Relaxed structures: P-3m1 MgBr2(0001) on R-3 NaBiO3(0001)

7 cells of MgBr2(0001) on 3 of NaBiO3(0001), with [5-4-10] along [10-10]; the film is strained by −4.5% and −4.5% in the plane and +3.3% along its normal. The learned potential PET-MAD placed the film on the substrate, for up to three pairs of terminations. DFT then relaxed up to 6 Å on each side of the interface, with the rest of the substrate held and the rest of the film rigid, and the same atoms of each slab alone.

The interface (24 Bi, 42 Br, 21 Mg, 24 Na and 72 O atoms), relaxed in r2SCAN+rVV10:
183
Lattice="0 9.6631 0 -8.3685 -4.8316 0 0 0 51.2" pbc="T T F"
Na -5.58 -0.002 6.532
Na -2.791 4.829 6.532
Na -0.001 9.661 6.532
O -7.279 -3.023 7.26
O -4.554 -1.851 7.26
O -7.692 0.036 7.26
O -2.113 0.036 7.26
O -4.49 1.809 7.26
O -7.344 2.981 7.26
O -1.765 2.981 7.26
O -4.902 4.868 7.26
O -1.7 6.64 7.26
Bi -5.578 3.22 8.355
Bi 0.001 3.22 8.355
Bi -2.789 8.052 8.355
Bi -8.367 1.61 8.525
Bi -2.788 1.61 8.525
Bi -5.578 6.442 8.525
O -6.678 -1.796 9.631
O -3.473 -0.055 9.632
O -6.584 1.847 9.63
O -1.004 1.847 9.63
O -3.888 3.036 9.631
O -6.263 4.776 9.632
O -0.684 4.776 9.632
O -3.794 6.679 9.63
O -1.099 7.868 9.631
Na -5.58 -0.001 10.649
Na -0.001 -0.001 10.649
Na -2.791 4.83 10.649
Na -2.789 -1.611 11.52
Na -5.579 3.221 11.52
Na 0 3.221 11.52
O -7.396 -3.474 12.513
O -4.889 -1.521 12.513
O -7.241 0.163 12.513
O -1.662 0.163 12.513
O -4.606 1.358 12.513
O -7.679 3.31 12.513
O -2.1 3.311 12.513
O -4.452 4.995 12.513
O -1.817 6.189 12.513
Bi -5.579 -3.221 13.523
Bi -2.789 1.61 13.523
Bi 0 6.442 13.523
Bi -5.579 0 13.874
Bi 0 0 13.874
Bi -2.789 4.832 13.874
O -6.269 -1.7 14.884
O -3.762 0.253 14.884
O -6.707 1.447 14.884
O -1.127 1.447 14.884
O -3.479 3.132 14.884
O -6.552 5.084 14.884
O -0.973 5.084 14.884
O -3.917 6.279 14.884
O -0.69 7.963 14.884
Na -2.789 -1.611 15.877
Na -5.579 3.221 15.877
Na 0 3.221 15.877
Na -5.579 -3.221 16.731
Na -2.789 1.61 16.731
Na 0 6.442 16.731
O -7.679 -3.132 17.723
O -4.452 -1.447 17.723
O -7.396 -0.253 17.723
O -1.817 -0.253 17.723
O -4.889 1.7 17.723
O -7.241 3.384 17.723
O -1.662 3.385 17.723
O -4.606 4.579 17.723
O -2.1 6.532 17.723
Bi -5.579 0 18.734
Bi 0 0 18.734
Bi -2.789 4.832 18.734
Bi -2.789 -1.611 19.084
Bi -5.579 3.221 19.084
Bi 0 3.221 19.084
O -6.552 -1.358 20.095
O -3.917 -0.163 20.095
O -6.269 1.521 20.095
O -0.69 1.521 20.095
O -3.762 3.474 20.095
O -6.707 4.668 20.095
O -1.127 4.668 20.095
O -3.479 6.353 20.095
O -0.973 8.306 20.095
Na -5.579 -3.219 21.078
Na -2.789 1.61 21.079
Na -0.001 6.441 21.077
Na -5.581 0.006 21.958
Na -8.366 4.832 21.96
Na -2.793 4.828 21.954
O -7.279 -3.036 22.988
O -4.58 -1.845 22.966
O -7.676 0.048 22.988
O -2.104 0.06 22.964
O -4.486 1.798 22.987
O -7.356 2.985 22.981
O -1.787 2.998 22.996
O -4.886 4.881 22.993
O -1.693 6.618 22.969
Bi -2.789 -1.609 24.055
Bi -5.581 3.222 24.094
Bi 0 3.223 24.096
Bi -5.582 -3.216 24.258
Bi -8.367 1.612 24.256
Bi -2.789 1.609 24.261
O -3.453 -0.049 25.336
O -3.814 6.7 25.333
O -1.096 7.858 25.323
O -6.67 -1.814 25.359
O -6.613 1.863 25.361
O -1.028 1.851 25.357
O -3.893 2.995 25.369
O -6.246 4.8 25.358
O -0.666 4.799 25.357
Na -5.561 0.006 26.04
Na -2.808 4.838 25.969
Na -0.001 9.652 26.07
Br -8.075 -3.237 28.702
Br -4.487 -2.556 28.685
Br -6.901 0.196 28.72
Br -3.296 0.894 28.689
Br -5.683 3.646 28.672
Br -2.086 4.332 28.747
Br -0.906 7.79 28.695
Mg -6.071 5.711 30.235
Mg -4.879 -0.494 30.261
Mg -1.306 0.199 30.257
Mg -7.276 2.295 30.253
Mg -3.719 2.946 30.26
Mg -0.096 3.642 30.306
Mg -2.509 6.428 30.272
Br -6.47 -1.883 31.826
Br -2.894 -1.175 31.832
Br -5.297 1.575 31.826
Br -1.71 2.266 31.827
Br -7.675 4.352 31.818
Br -4.094 5.028 31.82
Br -0.503 5.733 31.823
Br -8.075 -3.247 35.133
Br -4.489 -2.557 35.133
Br -6.88 0.204 35.133
Br -3.293 0.894 35.133
Br -5.684 3.655 35.133
Br -2.098 4.345 35.133
Br -0.902 7.796 35.133
Mg -4.887 -0.487 36.691
Mg -1.301 0.204 36.691
Mg -7.278 2.274 36.691
Mg -3.692 2.965 36.691
Mg -0.105 3.655 36.691
Mg -6.083 5.725 36.691
Mg -2.496 6.416 36.691
Br -6.481 -1.868 38.247
Br -2.894 -1.177 38.247
Br -5.285 1.583 38.247
Br -1.699 2.274 38.247
Br -7.676 4.344 38.247
Br -4.09 5.035 38.247
Br -0.503 5.725 38.247
Br -8.072 -3.249 41.561
Br -4.486 -2.559 41.561
Br -6.877 0.202 41.561
Br -3.29 0.892 41.561
Br -5.681 3.653 41.561
Br -2.095 4.343 41.561
Br -0.899 7.794 41.561
Mg -4.882 -0.486 43.118
Mg -1.296 0.204 43.118
Mg -7.273 2.274 43.118
Mg -3.687 2.965 43.118
Mg -0.1 3.655 43.118
Mg -6.078 5.726 43.118
Mg -2.491 6.416 43.118
Br -6.478 -1.869 44.683
Br -2.891 -1.179 44.683
Br -5.282 1.582 44.683
Br -1.696 2.272 44.683
Br -7.673 4.342 44.683
Br -4.087 5.033 44.683
Br -0.5 5.723 44.683

The strained slab of P-3m1 MgBr2(0001) alone (42 Br and 21 Mg atoms), relaxed in r2SCAN+rVV10:
63
Lattice="0 9.6631 0 -8.3685 -4.8316 0 0 0 30.24" pbc="T T F"
Br -8.075 -3.24 7.135
Br -4.487 -2.551 7.135
Br -6.879 0.209 7.136
Br -3.293 0.901 7.136
Br -5.684 3.661 7.135
Br -2.095 4.353 7.135
Br -0.901 7.804 7.135
Mg -4.886 -0.479 8.7
Mg -1.302 0.212 8.7
Mg -7.279 2.281 8.698
Mg -3.692 2.974 8.699
Mg -0.105 3.663 8.702
Mg -6.083 5.734 8.698
Mg -2.496 6.425 8.699
Br -6.48 -1.862 10.256
Br -2.893 -1.17 10.255
Br -5.284 1.59 10.255
Br -1.699 2.281 10.256
Br -7.675 4.351 10.253
Br -4.089 5.042 10.254
Br -0.502 5.732 10.257
Br -8.073 -3.242 13.555
Br -4.486 -2.552 13.555
Br -6.877 0.209 13.555
Br -3.291 0.899 13.555
Br -5.682 3.66 13.555
Br -2.095 4.35 13.555
Br -0.9 7.801 13.555
Mg -4.885 -0.481 15.113
Mg -1.298 0.209 15.113
Mg -7.276 2.28 15.113
Mg -3.689 2.97 15.113
Mg -0.103 3.66 15.113
Mg -6.08 5.731 15.113
Mg -2.494 6.421 15.113
Br -6.478 -1.862 16.669
Br -2.892 -1.172 16.669
Br -5.283 1.589 16.669
Br -1.696 2.279 16.669
Br -7.674 4.35 16.669
Br -4.087 5.04 16.669
Br -0.501 5.73 16.669
Br -8.069 -3.244 19.982
Br -4.483 -2.554 19.982
Br -6.874 0.207 19.982
Br -3.288 0.897 19.982
Br -5.678 3.658 19.982
Br -2.092 4.348 19.982
Br -0.896 7.8 19.982
Mg -4.88 -0.481 21.54
Mg -1.293 0.209 21.54
Mg -7.271 2.28 21.54
Mg -3.684 2.97 21.54
Mg -0.098 3.66 21.54
Mg -6.075 5.731 21.54
Mg -2.489 6.421 21.54
Br -6.475 -1.864 23.105
Br -2.889 -1.174 23.105
Br -5.28 1.587 23.105
Br -1.693 2.277 23.105
Br -7.671 4.348 23.105
Br -4.084 5.038 23.105
Br -0.498 5.728 23.105
